Relaxed structures from a DFT study of the Σ3 (552)/(112)[1-10] asymmetric tilt grain boundary in fcc Ir

They can include metastable forms and reference structures, such as a clean host or a free molecule. Learned potentials proposed many of the starting structures, and made any amorphous part.

One form of the boundary (Ir129), relaxed in r2SCAN:
129
Lattice="2.7188 0 0.0002 0 19.9791 -0.0046 -1.3594 -9.9594 34.0601" pbc="T T T"
Ir 0.679 17.019 0.157
Ir 2.039 11.102 0.406
Ir 0.68 5.175 0.604
Ir 2.039 19.237 0.916
Ir 0.679 13.321 1.22
Ir 2.039 7.395 1.412
Ir 0.681 1.483 1.681
Ir 2.038 15.538 2.01
Ir 0.68 9.614 2.214
Ir 2.039 3.708 2.451
Ir 0.679 17.752 2.764
Ir 2.039 11.832 3.02
Ir 0.68 5.92 3.24
Ir 2.039 -0.002 3.501
Ir 0.678 14.061 3.865
Ir 2.039 8.145 4.039
Ir 0.68 2.22 4.263
Ir 2.039 16.26 4.641
Ir 0.679 10.386 4.853
Ir 2.039 4.433 5.051
Ir 0.681 -1.529 5.33
Ir 2.038 12.617 5.672
Ir 0.679 6.653 5.845
Ir 2.04 0.7 6.087
Ir 2.038 8.877 6.644
Ir 0.678 14.893 6.586
Ir 0.68 2.906 6.864
Ir 0.678 11.102 7.452
Ir 2.041 -1.644 7.582
Ir 2.039 5.105 7.657
Ir 2.037 13.351 8.276
Ir 0.681 0.565 8.404
Ir 0.68 7.315 8.45
Ir 2.04 16.016 8.906
Ir 2.04 2.781 9.194
Ir 2.039 9.523 9.246
Ir 0.68 -1.735 9.881
Ir 0.681 5.024 9.994
Ir 0.679 11.738 10.034
Ir 2.04 0.537 10.729
Ir 2.04 7.248 10.791
Ir 2.04 13.909 10.823
Ir 0.681 16.101 11.415
Ir 0.681 2.778 11.528
Ir 0.68 9.457 11.587
Ir 2.04 -1.662 12.274
Ir 2.04 5.006 12.325
Ir 2.04 11.674 12.374
Ir 0.681 0.558 13.084
Ir 0.68 7.23 13.125
Ir 0.68 13.896 13.131
Ir 2.04 -3.868 13.83
Ir 2.04 2.783 13.881
Ir 2.04 9.452 13.921
Ir 0.681 -1.66 14.632
Ir 0.68 5.008 14.679
Ir 0.68 11.667 14.715
Ir 2.041 0.561 15.438
Ir 2.04 7.227 15.479
Ir 2.04 13.886 15.479
Ir 0.681 -3.877 16.208
Ir 0.681 2.78 16.231
Ir 0.681 9.452 16.271
Ir 2.041 -1.661 16.988
Ir -0.679 5.006 17.029
Ir -0.679 11.673 17.07
Ir 0.681 0.56 17.786
Ir 0.68 7.232 17.827
Ir 0.681 13.889 17.85
Ir -0.678 -3.874 18.578
Ir -0.678 2.785 18.579
Ir -0.68 9.451 18.62
Ir 0.682 -1.655 19.343
Ir 0.681 5.004 19.379
Ir 0.681 11.672 19.425
Ir -0.678 0.56 20.137
Ir -0.679 7.229 20.176
Ir -0.679 13.88 20.228
Ir 0.681 -3.884 20.926
Ir 0.681 2.782 20.933
Ir 0.681 9.454 20.974
Ir -0.679 -1.662 21.684
Ir -0.679 5.006 21.733
Ir -0.678 11.674 21.784
Ir 0.681 0.555 22.471
Ir 0.68 7.233 22.53
Ir 0.681 -6.089 22.643
Ir -0.679 -3.897 23.235
Ir -0.679 2.763 23.267
Ir -0.679 9.475 23.329
Ir 0.682 -1.726 24.024
Ir 0.681 4.988 24.064
Ir 0.681 11.747 24.176
Ir -0.677 0.489 24.812
Ir -0.679 7.23 24.864
Ir -0.678 -6.004 25.152
Ir 0.682 2.696 25.608
Ir 0.68 9.447 25.654
Ir -0.675 -3.339 25.782
Ir -0.678 4.907 26.401
Ir -0.68 11.655 26.476
Ir 0.684 -1.09 26.606
Ir 0.681 7.106 27.194
Ir -0.676 1.134 27.414
Ir 0.684 -4.881 27.472
Ir -0.678 9.312 27.971
Ir 0.683 3.359 28.213
Ir -0.677 -2.605 28.386
Ir 0.681 11.541 28.728
Ir -0.677 5.579 29.007
Ir 0.682 -0.375 29.205
Ir -0.677 -6.248 29.417
Ir 0.682 7.792 29.795
Ir -0.677 1.867 30.018
Ir 0.684 -4.049 30.193
Ir -0.677 10.014 30.557
Ir 0.682 4.092 30.818
Ir -0.677 -1.82 31.038
Ir 0.682 -7.74 31.294
Ir -0.678 6.304 31.606
Ir 0.682 0.398 31.844
Ir -0.677 -5.526 32.048
Ir 0.681 8.529 32.377
Ir -0.678 2.617 32.646
Ir 0.682 -3.309 32.838
Ir -0.677 -9.226 33.141
Ir 0.682 4.837 33.454
Ir -0.677 -1.09 33.652
Ir 0.683 -7.007 33.901

One form of the boundary (Ir126), relaxed in r2SCAN:
126
Lattice="2.7188 0 0 0 19.9791 -0.0055 0 -5.22 33.3506" pbc="T T T"
Ir 0 0 0
Ir 1.359 14.041 0.264
Ir 0 8.152 0.513
Ir 1.359 2.222 0.768
Ir 0 16.269 1.041
Ir 1.359 10.347 1.321
Ir 0 4.452 1.563
Ir 1.359 18.497 1.833
Ir 0 12.571 2.106
Ir 1.359 6.671 2.358
Ir 0 0.74 2.593
Ir 1.359 14.8 2.882
Ir 0 8.864 3.156
Ir 1.359 2.961 3.376
Ir 0 17.032 3.665
Ir 1.359 11.082 3.929
Ir 0 5.167 4.185
Ir 1.359 -0.696 4.454
Ir 0 13.321 4.696
Ir 1.359 7.318 5.007
Ir 0 1.527 5.225
Ir 1.359 15.563 5.479
Ir 0 9.532 5.757
Ir 1.359 3.744 5.971
Ir 0 17.81 6.265
Ir 1.359 11.804 6.508
Ir 1.359 0.084 7.052
Ir 0 6.982 7.35
Ir 0 14.037 7.292
Ir 0 2.391 7.816
Ir 1.359 9.461 8.052
Ir 1.359 16.278 8.076
Ir 1.359 4.801 8.434
Ir 0 11.726 8.831
Ir 0 18.525 8.858
Ir 1.359 0.8 9.628
Ir 1.359 7.287 9.624
Ir 1.359 13.987 9.623
Ir 0 3.087 10.341
Ir 0 9.532 10.395
Ir 0 16.238 10.411
Ir 1.359 -1.499 11.189
Ir 1.359 5.182 11.216
Ir 1.359 11.772 11.177
Ir 0 0.738 11.96
Ir 0 7.368 11.974
Ir 0 14.015 11.961
Ir 1.359 2.943 12.729
Ir 1.359 16.251 12.746
Ir 1.359 9.593 12.763
Ir 0 -1.498 13.526
Ir 0 5.157 13.544
Ir 0 11.813 13.541
Ir 1.359 0.715 14.315
Ir 1.359 7.378 14.333
Ir 1.359 14.034 14.319
Ir 0 2.928 15.094
Ir 0 9.597 15.109
Ir 0 16.258 15.101
Ir 1.359 -1.505 15.891
Ir 1.359 5.149 15.879
Ir 1.359 11.817 15.897
Ir 0 0.712 16.673
Ir 0 7.375 16.675
Ir 0 14.038 16.676
Ir 1.359 2.933 17.452
Ir 1.359 9.601 17.47
Ir 1.359 16.255 17.458
Ir 0 -1.508 18.248
Ir 0 5.153 18.24
Ir 0 11.822 18.255
Ir 1.359 0.716 19.03
Ir 1.359 7.372 19.016
Ir 1.359 14.035 19.035
Ir 0 2.937 19.808
Ir 0 9.593 19.805
Ir 0 16.248 19.823
Ir 1.359 -1.501 20.603
Ir 1.359 5.157 20.586
Ir 1.359 11.807 20.62
Ir 0 0.734 21.388
Ir 0 7.382 21.376
Ir 0 14.012 21.389
Ir 1.359 9.568 22.133
Ir 1.359 2.978 22.173
Ir 1.359 16.249 22.161
Ir 0 -1.488 22.938
Ir 0 5.218 22.954
Ir 0 11.663 23.008
Ir 1.359 0.763 23.726
Ir 1.359 7.462 23.725
Ir 1.359 13.95 23.721
Ir 0 -3.775 24.491
Ir 0 3.024 24.519
Ir 1.359 9.949 24.915
Ir 1.359 -1.528 25.273
Ir 1.359 5.289 25.297
Ir 0 12.359 25.533
Ir 0 7.768 25.999
Ir 0 0.713 26.057
Ir 1.359 14.666 26.297
Ir 1.359 2.946 26.841
Ir 0 -3.06 27.084
Ir 1.359 11.006 27.378
Ir 0 5.217 27.592
Ir 1.359 -0.813 27.871
Ir 0 13.223 28.124
Ir 1.359 7.432 28.342
Ir 0 1.428 28.653
Ir 1.359 15.445 28.895
Ir 0 9.582 29.165
Ir 1.359 3.668 29.42
Ir 0 -2.282 29.684
Ir 1.359 11.789 29.973
Ir 0 5.886 30.193
Ir 1.359 -0.051 30.467
Ir 0 14.01 30.756
Ir 1.359 8.078 30.991
Ir 0 2.179 31.243
Ir 1.359 -3.747 31.516
Ir 0 10.298 31.786
Ir 1.359 4.402 32.028
Ir 0 -1.519 32.308
Ir 1.359 12.528 32.581
Ir 0 6.598 32.836
Ir 1.359 0.709 33.085

One form of the boundary (Ir126), relaxed in r2SCAN:
126
Lattice="2.7188 0 0 0 19.9791 -0.0035 0 6.9142 33.0507" pbc="T T T"
Ir 0.68 17.012 0.083
Ir 2.039 11.098 0.381
Ir 0.68 5.177 0.708
Ir 2.039 19.231 0.887
Ir 0.68 13.317 1.141
Ir 2.039 7.411 1.459
Ir 0.68 1.482 1.736
Ir 2.039 15.523 1.918
Ir 0.68 9.632 2.225
Ir 2.039 3.696 2.546
Ir 0.68 17.729 2.693
Ir 2.039 11.841 2.996
Ir 0.68 5.957 3.293
Ir 2.039 19.944 3.492
Ir 0.68 14.032 3.765
Ir 2.039 8.192 4.058
Ir 0.68 2.235 4.418
Ir 2.039 16.199 4.529
Ir 0.68 10.407 4.839
Ir 2.039 4.569 5.14
Ir 0.68 18.352 5.283
Ir 2.039 12.623 5.622
Ir 0.68 6.797 5.924
Ir 2.039 20.398 6.07
Ir 0.68 14.845 6.414
Ir 2.039 9 6.712
Ir 2.039 2.649 6.889
Ir 2.039 17.052 7.203
Ir 0.68 11.207 7.495
Ir 0.68 4.732 7.575
Ir 0.68 19.317 8.011
Ir 2.039 6.882 8.339
Ir 2.039 13.414 8.275
Ir 0.68 2.326 9.08
Ir 0.68 9.049 9.108
Ir 0.68 15.63 9.06
Ir 2.039 17.87 9.842
Ir 2.039 4.583 9.886
Ir 2.039 11.24 9.88
Ir 0.68 20.116 10.558
Ir 0.68 6.79 10.663
Ir 0.68 13.447 10.653
Ir 2.039 9.013 11.444
Ir 2.039 15.663 11.428
Ir 2.039 22.308 11.416
Ir 0.68 4.56 12.227
Ir 0.68 11.227 12.219
Ir 0.68 17.885 12.199
Ir 2.039 6.784 13.015
Ir 2.039 13.442 12.993
Ir 2.039 20.103 12.952
Ir 0.68 9.002 13.797
Ir 0.68 15.66 13.771
Ir 0.68 22.326 13.777
Ir 2.039 17.883 14.542
Ir 2.039 4.566 14.578
Ir 2.039 11.223 14.572
Ir 0.68 13.443 15.348
Ir 0.68 20.102 15.313
Ir 0.68 6.787 15.374
Ir 2.039 15.663 16.127
Ir 2.039 22.322 16.125
Ir 2.039 9.005 16.15
Ir 0.68 4.566 16.927
Ir 0.68 11.225 16.925
Ir 0.68 17.882 16.902
Ir 2.039 6.785 17.739
Ir 2.039 13.444 17.704
Ir 2.039 20.1 17.678
Ir 0.68 9.004 18.509
Ir 0.68 15.665 18.48
Ir 0.68 22.321 18.474
Ir 2.039 4.562 19.275
Ir 2.039 11.228 19.281
Ir 2.039 17.885 19.255
Ir 0.68 20.104 20.037
Ir 0.68 6.784 20.1
Ir 0.68 13.446 20.059
Ir 2.039 15.66 20.833
Ir 2.039 22.327 20.825
Ir 2.039 9.002 20.853
Ir 0.68 4.58 21.636
Ir 0.68 11.225 21.624
Ir 0.68 17.874 21.608
Ir 2.039 13.441 22.399
Ir 2.039 20.098 22.389
Ir 2.039 6.771 22.494
Ir 0.68 9.017 23.21
Ir 0.68 15.647 23.172
Ir 0.68 22.305 23.166
Ir 2.039 17.839 23.944
Ir 2.039 11.258 23.992
Ir 2.039 24.561 23.972
Ir 0.68 20.005 24.713
Ir 0.68 13.473 24.777
Ir 2.039 7.571 25.04
Ir 2.039 22.156 25.477
Ir 2.039 15.681 25.557
Ir 0.68 9.836 25.849
Ir 0.68 24.238 26.163
Ir 0.68 17.887 26.339
Ir 2.039 12.042 26.638
Ir 0.68 6.49 26.982
Ir 2.039 20.091 27.128
Ir 0.68 14.264 27.43
Ir 2.039 8.536 27.769
Ir 0.68 22.318 27.912
Ir 2.039 16.481 28.213
Ir 0.68 10.689 28.523
Ir 2.039 24.652 28.634
Ir 0.68 18.696 28.994
Ir 2.039 12.856 29.287
Ir 0.68 6.943 29.559
Ir 2.039 20.931 29.759
Ir 0.68 15.047 30.056
Ir 2.039 9.158 30.358
Ir 0.68 23.192 30.506
Ir 2.039 17.255 30.827
Ir 0.68 11.365 31.134
Ir 2.039 25.405 31.316
Ir 0.68 19.477 31.592
Ir 2.039 13.57 31.911
Ir 0.68 7.657 32.165
Ir 2.039 21.711 32.344
Ir 0.68 15.789 32.671
Ir 2.039 9.875 32.969
